Relaxed surfaces of AcWN3 (R3m)

Miller indices refer to the conventional cell with roughly a = 5.8 Å, c = 7.1 Å. A slab's termination, or an adsorbate's site, needn't be the most stable one. Unless it was free, the lattice is the bulk crystal's, which may come from another functional.

A (11-20) slab (5 Ac, 15 N and 5 W atoms), relaxed in r2SCAN:
25
Lattice="4.0815 0 0 0.0541 5.791 0 0 0 30.1801" pbc="T T F"
N 1.96 1.638 8.283
Ac 4.032 2.918 9.349
N 4.028 5.539 9.303
W 1.986 0.225 9.36
N 1.957 3.944 10.651
N 1.964 1.074 10.965
N 3.981 2.649 12.183
W 2.115 2.903 12.199
Ac 4.112 5.723 12.226
N 1.953 4.151 13.602
N 1.912 1.264 13.681
W 2.072 0.055 15.09
Ac 0.05 2.878 15.09
N 3.997 5.57 15.09
N 1.912 1.264 16.499
N 1.953 4.151 16.578
N 3.981 2.649 17.997
W 2.115 2.903 17.981
Ac 4.112 5.723 17.954
N 1.964 1.074 19.216
N 1.957 3.944 19.529
W 1.986 0.225 20.82
Ac 4.032 2.918 20.831
N 4.028 5.539 20.877
N 1.96 1.638 21.897

A (11-20) slab (5 Ac, 15 N and 5 W atoms), relaxed in r2SCAN with the first 10 atoms held:
25
Lattice="4.0815 0 0 0.0541 5.791 0 0 0 28.7454" pbc="T T F"
Ac 0.002 0.003 12.216
N 3.965 2.697 12.216
W 2.108 2.951 12.216
N 1.912 1.248 13.655
N 1.939 4.143 13.653
W 2.081 0.056 15.092
Ac 0.029 2.899 15.092
N 3.992 5.592 15.092
N 1.912 1.248 16.529
N 1.939 4.143 16.532
N 1.978 4.247 7.925
Ac 4.041 2.966 8.784
W 2.107 5.412 9.309
N 1.953 1.611 9.489
N 4.012 5.535 9.454
N 1.878 1.331 10.777
N 1.954 4.163 10.814
Ac 4.066 5.628 17.775
W 1.953 2.761 17.91
N 3.994 2.698 17.995
N 1.945 1.318 19.537
N 1.976 4.182 19.492
Ac 4.009 2.717 20.522
W 2.035 5.622 20.67
N 4.001 5.634 21.079

A (10-10) slab (7 Ac, 21 N and 7 W atoms), relaxed in r2SCAN with the first 13 atoms held:
35
Lattice="5.753 0 0 0 7.1161 0 0 0 27.4252" pbc="T T F"
N 0 4.499 12.05
W 2.876 1.255 12.051
Ac 2.876 4.748 12.051
N 1.437 6.871 12.882
N 4.316 6.871 12.882
N 2.876 2.127 13.711
Ac 0 2.376 13.712
W 0 5.999 13.712
N 1.439 4.499 14.543
N 4.314 4.499 14.543
Ac 2.876 0.004 15.373
W 2.876 3.627 15.373
N 0 6.871 15.371
N 2.881 6.832 7.584
Ac 2.89 1.98 8.749
W 2.881 5.691 8.948
N 5.733 2.012 8.995
N 1.417 4.537 9.37
N 4.354 4.551 9.37
W 0.003 3.434 10.165
N 2.878 6.943 10.326
Ac 0.002 7.004 10.551
N 1.474 2.164 11.213
N 4.274 2.17 11.218
N 1.465 2.215 16.248
N 4.294 2.218 16.246
N 2.876 4.66 17.046
Ac 0 4.827 17.001
W 0 1.395 17.262
N 1.393 7.041 18.009
N 4.357 7.044 18.008
W 2.876 5.986 18.439
N 0.001 2.564 18.615
Ac 2.876 2.563 18.724
N 2.878 4.783 19.785

A (12-32) slab (7 Ac, 21 N and 7 W atoms), relaxed in r2SCAN with the first 13 atoms held:
35
Lattice="5.7913 0 0 0.0381 7.0537 0 0 0 27.4493" pbc="T T F"
N 5.667 2.295 12.059
Ac 2.975 2.378 12.176
W 3.047 5.927 12.207
N 1.342 4.649 12.893
N 4.238 4.651 12.892
N 2.81 7.003 13.723
Ac 0.079 0.032 13.841
W 0.152 3.581 13.871
N 1.342 2.305 14.556
N 4.238 2.303 14.558
N 5.706 4.656 15.388
W 3.047 1.234 15.535
Ac 3.013 4.74 15.505
N 3.058 4.505 7.689
Ac 3.049 6.749 8.779
N 5.632 6.765 9.026
W 2.91 3.376 9.069
N 1.411 2.208 9.406
N 4.362 2.312 9.554
W 0.114 1.022 10.262
N 2.786 4.677 10.429
Ac 0.055 4.592 10.565
N 1.349 7.01 11.348
N 4.212 7.014 11.297
N 4.236 0.061 16.384
N 1.416 7.053 16.39
Ac 0.095 2.474 17.017
N 2.812 2.401 17.171
W 0.14 6.094 17.433
N 4.374 4.752 18.061
N 1.405 4.788 18.237
W 2.929 3.684 18.566
N 5.639 0.296 18.695
Ac 3.019 0.299 18.874
N 3.054 2.534 19.934

A (11-23) slab (6 Ac, 18 N and 6 W atoms), relaxed in r2SCAN with the first 12 atoms held:
30
Lattice="4.0815 0 0 -0.0271 9.1023 0 0 0 26.7789" pbc="T T F"
N 2.088 1.798 11.559
N 0.035 6.348 11.56
W 1.893 6.429 11.802
N 2.061 8.171 12.474
Ac 3.971 3.685 12.667
N 0.035 0.894 13.39
N 2.061 5.446 13.389
W 1.893 0.975 13.632
N 2.061 2.717 14.304
Ac 3.944 7.333 14.497
N 0.008 4.542 15.22
N 2.034 9.094 15.219
N 0.184 7.944 7.685
W 2.003 8.324 8.15
N 2.165 0.875 8.836
Ac 0.052 5.516 9.155
N 0.09 2.723 9.622
N 2.126 7.222 9.602
W 1.921 2.635 9.96
N 2.13 4.522 10.361
Ac 4.017 0.015 10.935
W 1.894 4.56 15.558
N 2.037 6.365 15.996
Ac 3.949 1.763 16.69
N 4.031 8.08 16.965
N 2.032 3.806 17.208
W 1.859 8.214 17.345
N 1.961 0.843 17.89
Ac 3.924 5.732 18.095
N 1.923 7.012 18.741
